Relaxed structures from a DFT study of P substituting for Rh at the Σ3 (112)[1-10] symmetric tilt grain boundary in CsCl-type RhAl

They can include metastable forms and reference structures, such as a clean host or a free molecule. Learned potentials proposed many of the starting structures, and made any amorphous part.

A slab (Al96PRh95), relaxed in r2SCAN with the first 24 atoms held:
192
Lattice="8.4246 5.159 0 -8.4246 5.159 0 0 0 41.01" pbc="T T F"
Rh -4.213 4.344 18.525
Rh 0 4.344 18.525
Rh 4.213 4.344 18.525
Rh 0 9.503 18.525
Al 0 1.785 18.557
Al -4.212 6.944 18.557
Al 0 6.944 18.557
Al 4.212 6.944 18.557
Rh -2.107 2.648 19.896
Rh 2.106 2.648 19.896
Al -6.319 5.22 19.896
Al -2.106 5.22 19.896
Al 2.106 5.22 19.896
Al 6.318 5.22 19.896
Rh -2.106 7.807 19.896
Rh 2.106 7.807 19.896
Al 0 1.784 21.236
Al -4.212 6.943 21.236
Al 0 6.943 21.236
Al 4.212 6.943 21.236
Rh -4.213 4.344 21.27
Rh 0 4.344 21.27
Rh 4.213 4.344 21.27
Rh 0 9.503 21.27
P 4.212 5.337 6.227
Al 4.203 3.056 6.37
Al 0.006 3.397 6.511
Al -0.026 8.555 6.512
Rh -0.034 0.811 6.594
Al -4.221 3.373 6.562
Rh -4.222 5.841 6.578
Rh 0.018 5.969 6.595
Al 2.102 1.595 7.494
Al -2.118 6.755 7.491
Al -2.14 1.625 7.58
Rh -6.326 4.137 7.639
Rh -2.118 4.138 7.641
Rh 2.194 4.221 7.611
Rh 6.215 4.222 7.613
Al 2.123 6.782 7.581
Al 0.008 5.128 8.848
Al 4.204 5.155 8.838
Al -0.024 10.288 8.849
Rh 0.034 2.563 8.9
Al -4.22 5.119 8.886
Rh -4.219 7.689 8.882
Rh -0.051 7.722 8.901
Rh 4.204 7.701 8.948
Al -2.104 3.433 10.049
Al 2.118 3.434 10.023
Al -2.133 8.592 10.025
Al 2.089 8.593 10.049
Rh -6.329 6.005 10.082
Rh -2.109 6.005 10.08
Rh 2.097 6.026 10.099
Rh 6.312 6.025 10.098
Al -0.001 1.716 11.289
Rh -4.218 4.314 11.338
Rh 0.004 4.295 11.294
Rh 4.206 4.298 11.292
Al -4.218 6.873 11.284
Al -0.011 6.875 11.29
Al 4.206 6.885 11.312
Rh -0.016 9.454 11.294
Rh -2.106 2.597 12.524
Rh 2.104 2.594 12.511
Al -6.325 5.171 12.499
Al -2.109 5.171 12.499
Al 2.1 5.168 12.502
Al 6.313 5.168 12.502
Rh -2.115 7.753 12.512
Rh 2.095 7.756 12.524
Rh -0.002 0.87 13.719
Al -4.216 3.463 13.728
Al -0.001 3.458 13.718
Al 4.208 3.459 13.717
Rh -4.217 6.043 13.734
Rh -0.006 6.03 13.719
Rh 4.208 6.031 13.721
Al -0.007 8.617 13.718
Al -2.108 1.741 14.949
Al 2.104 1.742 14.947
Rh -6.323 4.328 14.945
Rh -2.108 4.328 14.945
Rh 2.104 4.327 14.942
Rh 6.315 4.327 14.942
Al -2.111 6.901 14.947
Al 2.101 6.9 14.949
Rh -4.214 2.605 16.123
Rh -0.001 2.605 16.122
Rh 4.21 2.61 16.127
Rh -0.004 7.764 16.122
Al -0.002 0.032 16.168
Al -4.214 5.193 16.17
Al -0.002 5.191 16.168
Al 4.21 5.192 16.17
Al -2.107 3.476 17.413
Al 2.105 3.476 17.413
Rh -6.32 6.069 17.387
Rh -2.107 6.069 17.387
Rh 2.104 6.068 17.387
Rh 6.318 6.068 17.387
Al -2.107 8.635 17.414
Al 2.105 8.635 17.413
Al -2.107 3.475 22.377
Al 2.106 3.475 22.377
Rh -6.32 6.068 22.406
Rh -2.107 6.068 22.407
Rh 2.105 6.068 22.407
Rh 6.317 6.068 22.407
Al -2.107 8.634 22.377
Al 2.105 8.634 22.377
Al -0.002 0.032 23.625
Al -4.215 5.191 23.625
Al -0.002 5.191 23.625
Al 4.21 5.191 23.625
Rh -4.214 2.607 23.671
Rh -0.002 2.606 23.671
Rh 4.21 2.606 23.672
Rh -0.002 7.766 23.671
Al -2.109 1.74 24.841
Al 2.103 1.74 24.841
Al -2.109 6.899 24.841
Al 2.103 6.899 24.841
Rh -6.321 4.325 24.851
Rh -2.109 4.324 24.851
Rh 2.103 4.324 24.851
Rh 6.315 4.324 24.852
Rh -0.004 0.877 26.071
Al -4.216 3.462 26.075
Al -0.004 3.462 26.075
Al 4.208 3.462 26.075
Rh -4.217 6.036 26.071
Rh -0.004 6.036 26.071
Rh 4.208 6.036 26.071
Al -0.004 8.621 26.075
Rh -2.111 2.592 27.281
Rh 2.101 2.592 27.281
Al -6.324 5.172 27.282
Al -2.112 5.172 27.282
Al 2.101 5.172 27.282
Al 6.313 5.172 27.282
Rh -2.111 7.751 27.281
Rh 2.101 7.751 27.281
Al -0.006 1.727 28.51
Rh -4.219 4.314 28.49
Rh -0.006 4.314 28.49
Rh 4.206 4.314 28.49
Al -4.218 6.886 28.51
Al -0.006 6.886 28.51
Al 4.206 6.886 28.51
Rh -0.006 9.473 28.49
Al -2.113 3.436 29.715
Al 2.099 3.436 29.715
Rh -6.325 6.016 29.703
Rh -2.113 6.016 29.703
Rh 2.099 6.016 29.703
Rh 6.311 6.016 29.703
Al -2.113 8.595 29.715
Al 2.099 8.595 29.715
Rh -0.008 2.579 30.907
Rh 4.205 2.579 30.907
Rh -0.007 7.738 30.907
Rh 4.205 7.738 30.907
Al -4.22 5.155 30.973
Al -0.007 5.155 30.973
Al 4.205 5.155 30.973
Al 8.417 5.155 30.973
Rh -6.326 4.283 32.093
Rh -2.114 4.283 32.093
Rh 2.098 4.283 32.093
Rh 6.311 4.283 32.093
Al -2.114 1.709 32.152
Al 2.099 1.709 32.152
Al -2.114 6.868 32.152
Al 2.099 6.868 32.152
Rh -0.006 0.787 33.358
Rh -4.218 5.946 33.358
Rh -0.006 5.946 33.358
Rh 4.207 5.946 33.358
Al -4.219 3.39 33.483
Al -0.007 3.39 33.483
Al 4.206 3.39 33.483
Al -0.007 8.549 33.483
Rh -2.112 2.549 34.421
Rh 2.1 2.549 34.421
Rh -2.112 7.708 34.421
Rh 2.1 7.708 34.421
Al -6.324 5.138 34.495
Al -2.112 5.138 34.495
Al 2.1 5.138 34.495
Al 6.313 5.138 34.495

A slab (Al96PRh95), relaxed in r2SCAN with the first 24 atoms held:
192
Lattice="8.4246 5.159 0 -8.4246 5.159 0 0 0 41.01" pbc="T T F"
Rh -4.213 4.344 18.525
Rh 0 4.344 18.525
Rh 4.213 4.344 18.525
Rh 0 9.503 18.525
Al 0 1.785 18.557
Al -4.212 6.944 18.557
Al 0 6.944 18.557
Al 4.212 6.944 18.557
Rh -2.107 2.648 19.896
Rh 2.106 2.648 19.896
Al -6.319 5.22 19.896
Al -2.106 5.22 19.896
Al 2.106 5.22 19.896
Al 6.318 5.22 19.896
Rh -2.106 7.807 19.896
Rh 2.106 7.807 19.896
Al 0 1.784 21.236
Al -4.212 6.943 21.236
Al 0 6.943 21.236
Al 4.212 6.943 21.236
Rh -4.213 4.344 21.27
Rh 0 4.344 21.27
Rh 4.213 4.344 21.27
Rh 0 9.503 21.27
Al -4.217 3.419 6.513
Al -0.005 3.419 6.513
Al 4.207 3.419 6.513
Al -0.005 8.578 6.513
Rh -0.005 0.83 6.588
Rh -4.217 5.989 6.588
Rh -0.005 5.989 6.588
Rh 4.207 5.989 6.588
Al -2.112 1.671 7.527
Al 2.1 1.671 7.527
Al -2.112 6.83 7.527
Al 2.1 6.83 7.527
Rh -6.323 4.227 7.651
Rh -2.111 4.227 7.651
Rh 2.101 4.227 7.652
Rh 6.313 4.227 7.651
Rh -0.007 2.565 8.916
Al -4.219 5.151 8.858
Al -0.006 5.151 8.858
Al 4.206 5.151 8.858
Rh -4.219 7.724 8.916
Rh -0.007 7.724 8.916
Rh 4.206 7.724 8.916
Al -0.007 10.31 8.858
Al -2.113 3.438 10.038
Al 2.099 3.438 10.038
Al -2.113 8.597 10.038
Al 2.099 8.597 10.038
Rh -6.325 6.02 10.101
Rh -2.113 6.021 10.101
Rh 2.1 6.021 10.101
Rh 6.312 6.021 10.101
Al -0.006 1.72 11.295
Rh -4.218 4.299 11.305
Rh -0.006 4.299 11.305
Rh 4.206 4.299 11.305
Al -4.218 6.879 11.295
Al -0.006 6.879 11.295
Al 4.207 6.879 11.295
Rh -0.006 9.458 11.305
Rh -2.112 2.598 12.522
Rh 2.101 2.598 12.522
Al -6.323 5.17 12.501
Al -2.111 5.17 12.501
Al 2.101 5.17 12.501
Al 6.313 5.17 12.501
Rh -2.112 7.757 12.522
Rh 2.101 7.757 12.522
Rh -0.004 0.872 13.722
Al -4.216 3.46 13.721
Al -0.004 3.459 13.721
Al 4.208 3.459 13.721
Rh -4.216 6.031 13.722
Rh -0.004 6.031 13.722
Rh 4.208 6.031 13.722
Al -0.004 8.618 13.721
Al -2.109 1.741 14.948
Al 2.103 1.741 14.948
Rh -6.322 4.328 14.946
Rh -2.109 4.328 14.946
Rh 2.103 4.328 14.946
Rh 6.315 4.328 14.946
Al -2.109 6.9 14.948
Al 2.103 6.9 14.948
Rh -4.214 2.606 16.123
Rh -0.002 2.605 16.123
Rh 4.21 2.605 16.123
Rh -0.002 7.764 16.123
Al -0.002 0.032 16.169
Al -4.215 5.191 16.169
Al -0.002 5.191 16.169
Al 4.21 5.191 16.169
Al -2.107 3.475 17.414
Al 2.105 3.475 17.414
Rh -6.32 6.068 17.387
Rh -2.107 6.068 17.388
Rh 2.105 6.068 17.387
Rh 6.317 6.068 17.387
Al -2.107 8.634 17.414
Al 2.105 8.634 17.414
Al -2.107 3.475 22.378
Al 2.105 3.475 22.378
Rh -6.32 6.069 22.407
Rh -2.107 6.069 22.406
Rh 2.104 6.068 22.406
Rh 6.318 6.069 22.406
Al -2.107 8.634 22.378
Al 2.105 8.634 22.378
Al -0.002 0.031 23.626
Al -4.215 5.191 23.624
Al -0.003 5.191 23.625
Al 4.21 5.193 23.624
Rh -4.215 2.609 23.67
Rh -0.002 2.606 23.672
Rh 4.21 2.608 23.67
Rh -0.002 7.765 23.672
Al -2.109 1.741 24.841
Al 2.103 1.74 24.842
Al -2.109 6.899 24.842
Al 2.102 6.9 24.841
Rh -6.322 4.325 24.853
Rh -2.109 4.325 24.853
Rh 2.102 4.324 24.852
Rh 6.316 4.324 24.852
Rh -0.003 0.874 26.073
Al -4.216 3.463 26.078
Al -0.005 3.46 26.077
Al 4.208 3.463 26.071
Rh -4.217 6.037 26.067
Rh -0.006 6.033 26.073
Rh 4.207 6.042 26.063
Al -0.004 8.619 26.077
Rh -2.107 2.589 27.28
Rh 2.1 2.589 27.281
Al -6.32 5.169 27.289
Al -2.115 5.169 27.288
Al 2.099 5.173 27.282
Al 6.314 5.173 27.281
Rh -2.111 7.748 27.282
Rh 2.096 7.749 27.28
Al 0.001 1.721 28.513
Rh -4.219 4.309 28.488
Rh -0.008 4.311 28.494
Rh 4.206 4.327 28.47
Al -4.219 6.883 28.503
Al -0.014 6.88 28.513
Al 4.206 6.889 28.506
Rh -0.005 9.47 28.495
Al -2.112 3.431 29.718
Al 2.103 3.437 29.709
Rh -6.313 6.008 29.708
Rh -2.126 6.008 29.708
Rh 2.095 6.015 29.705
Rh 6.315 6.015 29.706
Al -2.118 8.596 29.71
Al 2.097 8.591 29.719
Rh -4.221 2.585 30.902
Rh 0.012 2.562 30.902
Rh 4.204 2.588 30.885
Rh -0.029 7.721 30.902
Al -0.013 5.148 30.979
Al -4.219 5.182 31.043
Al 4.204 5.16 30.952
Al -0.003 10.307 30.98
Rh -6.322 4.282 32.092
Rh -2.119 4.281 32.09
Rh 2.086 4.267 32.102
Rh 6.32 4.267 32.103
Al -2.085 1.698 32.157
Al 2.147 1.689 32.154
Al -2.165 6.847 32.155
Al 2.067 6.857 32.157
Rh 4.202 5.935 33.321
Rh 0.03 0.775 33.367
Al -4.22 3.349 33.401
Al 4.202 3.398 33.42
Rh -0.048 5.939 33.365
Al -0.025 3.386 33.484
Al 0.004 8.543 33.484
Rh 2.154 2.522 34.442
Rh -2.138 2.583 34.414
Rh -2.179 7.674 34.444
Rh 2.12 7.746 34.414
Al -6.105 5.165 34.456
Al -2.33 5.161 34.455
Al 2.106 5.161 34.487
Al 6.295 5.158 34.489
P -4.226 6.766 35.242
